Relaxed structures: P21/c HfO2(11-1) on P21/c ZrO2(11-1)

1 cell of HfO2(11-1) on 1 of ZrO2(11-1), with [101] along [101]; the film is strained by +1.1% and +0.9% in the plane and −0.6% along its normal. The learned potential PET-MAD placed the film on the substrate, for up to three pairs of terminations. DFT then relaxed up to 6 Å on each side of the interface, with the rest of the substrate held and the rest of the film rigid, and the same atoms of each slab alone.

The interface (24 Hf, 96 O and 24 Zr atoms), relaxed in r2SCAN+rVV10:
144
Lattice="6.7735 0 0 3.2502 6.5664 0 0 0 50.4" pbc="T T F"
O 4.405 2.139 6.665
O 1.409 1.271 7.113
O 6.147 4.508 7.201
O 6.006 0.114 7.593
Zr 6.158 2.23 7.556
O 3.123 4.295 7.814
Zr 4.511 5.889 7.832
Zr 3.013 2.236 8.096
Zr 7.934 5.181 8.111
O 3.235 0.074 8.627
O 7.782 3.197 8.811
O 4.978 2.363 9.162
O 4.263 6.176 9.801
O 8.239 5.456 10.193
O 2.769 2.034 10.387
Zr 6.24 6.392 10.732
O 6.053 4.342 10.881
Zr 8.021 3.399 10.968
Zr 4.729 2.778 11.155
O 6.696 1.851 11.284
Zr 9.738 6.395 11.426
O 3.222 4.189 11.748
O 4.497 0.752 11.931
O 4.926 6.53 12.309
O 7.801 3.821 12.993
O 4.98 3.032 13.371
O 9.509 6.17 13.561
Zr 2.99 3.955 13.892
O 2.789 1.919 14.047
Zr 4.752 1.017 14.155
Zr 1.475 0.35 14.313
O 6.688 6.014 14.421
Zr 6.487 3.979 14.576
O 6.742 1.763 14.908
O 4.497 4.901 15.098
O 8.45 4.113 15.475
O 4.551 1.404 16.16
O 1.73 0.616 16.537
O 6.259 3.754 16.727
Zr 6.514 1.538 17.059
O 9.563 6.069 17.214
Zr 4.752 5.167 17.322
Zr 8.249 4.5 17.48
O 3.438 3.598 17.588
Zr 3.237 1.562 17.743
O 6.742 5.913 18.074
O 1.247 2.485 18.265
O 5.2 1.696 18.642
O 4.551 5.554 19.327
O 8.504 4.766 19.704
O 3.008 1.339 19.893
Zr 6.513 5.688 20.225
O 6.312 3.652 20.37
Zr 1.501 2.752 20.489
Zr 4.999 2.085 20.646
O 6.964 1.183 20.764
Zr 3.238 5.714 20.909
O 3.491 3.497 21.241
O 4.77 0.07 21.426
O 5.201 5.836 21.808
O 8.07 3.153 22.49
O 5.253 2.353 22.871
O 3.009 5.495 23.059
Zr 3.259 3.276 23.39
O 3.057 1.241 23.531
Zr 5.022 0.338 23.652
Zr 4.998 6.24 23.81
O 6.959 5.339 23.926
Zr 6.759 3.302 24.077
O 7.017 1.084 24.414
O 4.768 4.223 24.598
O 1.944 3.433 24.97
O 4.824 0.741 25.646
O 5.253 6.501 26.036
O 6.527 3.075 26.228
Hf 6.781 0.858 26.537
O 3.063 5.391 26.68
Hf 5.016 4.487 26.789
Hf 8.529 3.823 26.961
O 3.705 2.92 27.064
Hf 3.511 0.885 27.216
O 7.024 5.236 27.532
O 1.519 1.806 27.719
O 5.464 1.01 28.099
O 4.834 4.876 28.773
O 8.78 4.08 29.152
O 3.276 0.654 29.342
Hf 6.785 5.003 29.657
O 6.593 2.97 29.808
Hf 1.768 2.063 29.912
Hf 5.283 1.403 30.083
O 0.458 0.497 30.186
Hf 3.518 5.029 30.338
O 3.775 2.814 30.652
O 8.296 5.952 30.838
O 5.468 5.158 31.221
O 1.589 2.452 31.895
O 5.531 1.661 32.273
O 3.282 4.798 32.463
Hf 3.537 2.584 32.778
O 3.346 0.549 32.931
Hf 8.544 6.209 33.029
Hf 5.285 5.549 33.206
O 7.233 4.643 33.304
Hf 7.042 2.608 33.457
O 0.524 0.394 33.771
O 5.049 3.531 33.962
O 2.218 2.739 34.34
O 5.111 0.033 35.014
O 5.53 5.808 35.392
O 6.805 2.379 35.582
Hf 0.286 0.165 35.896
O 3.346 4.696 36.049
Hf 5.293 3.79 36.148
Hf 2.034 3.13 36.324
O 3.982 2.224 36.423
Hf 3.791 0.189 36.576
O 7.296 4.541 36.89
O 1.798 1.112 37.08
O 5.74 0.32 37.458
O 5.11 4.181 38.133
O 2.279 3.389 38.511
O 6.803 6.513 38.698
Hf 7.057 4.313 39.004
O 6.863 2.291 39.174
Hf 2.043 1.356 39.267
Hf 5.543 0.74 39.465
O 3.969 6.356 39.528
Hf 3.792 4.306 39.696
O 4.018 2.108 40.024
O 8.562 5.246 40.227
O 5.753 4.542 40.612
O 1.826 1.722 41.249
O 5.769 0.924 41.595
O 3.538 4.046 41.784
Hf 3.766 1.885 42.307
Hf 8.866 5.511 42.281
Hf 5.529 4.8 42.565
O 6.931 6.392 42.623
Hf 7.404 1.892 42.826
O 7.542 3.996 42.768
O 3.892 6.191 43.164
O 5.375 2.849 43.26
O 2.374 1.997 43.722

The strained slab of P21/c HfO2(11-1) alone (24 Hf and 48 O atoms), relaxed in r2SCAN+rVV10:
72
Lattice="6.7735 0 0 3.2502 6.5664 0 0 0 32" pbc="T T F"
O 4.954 0.777 6.968
O 5.208 6.485 7.421
O 6.688 3.131 7.53
Hf 6.708 0.877 7.858
O 3.042 5.329 7.911
O 3.654 2.938 8.099
Hf 5.046 4.534 8.117
Hf 3.574 0.871 8.377
Hf 8.492 3.822 8.404
O 7.034 5.278 8.899
O 1.556 1.834 9.091
O 5.51 1.008 9.441
O 4.821 4.804 10.071
O 8.785 4.086 10.453
O 3.312 0.652 10.669
Hf 6.785 5.023 10.987
O 6.603 2.973 11.139
Hf 1.785 2.019 11.213
Hf 5.285 1.409 11.414
O 0.47 0.476 11.519
Hf 3.519 5.02 11.674
O 3.774 2.82 11.976
O 8.309 5.932 12.167
O 5.464 5.152 12.544
O 1.584 2.446 13.218
O 5.526 1.655 13.596
O 3.278 4.792 13.787
Hf 3.533 2.578 14.101
O 3.342 0.543 14.254
Hf 8.54 6.203 14.353
Hf 5.281 5.543 14.529
O 7.229 4.637 14.627
Hf 7.038 2.602 14.78
O 0.519 0.388 15.095
O 5.045 3.525 15.285
O 2.213 2.733 15.663
O 5.107 0.027 16.337
O 5.525 5.802 16.715
O 6.8 2.373 16.905
Hf 0.282 0.159 17.22
O 3.341 4.69 17.373
Hf 5.289 3.784 17.471
Hf 2.03 3.124 17.647
O 3.978 2.218 17.746
Hf 3.787 0.183 17.899
O 7.292 4.535 18.213
O 1.794 1.106 18.404
O 5.736 0.314 18.782
O 5.106 4.175 19.456
O 2.275 3.383 19.834
O 6.798 6.507 20.021
Hf 7.053 4.307 20.327
O 6.858 2.286 20.497
Hf 2.039 1.35 20.59
Hf 5.538 0.735 20.788
O 3.964 6.35 20.851
Hf 3.788 4.3 21.019
O 4.013 2.102 21.347
O 8.558 5.24 21.55
O 5.749 4.536 21.935
O 1.821 1.716 22.573
O 5.765 0.918 22.919
O 3.533 4.04 23.107
Hf 3.762 1.879 23.63
Hf 8.862 5.505 23.604
Hf 5.524 4.794 23.888
O 6.927 6.386 23.946
Hf 7.399 1.886 24.15
O 7.537 3.99 24.092
O 3.887 6.185 24.488
O 5.37 2.844 24.583
O 2.37 1.992 25.045
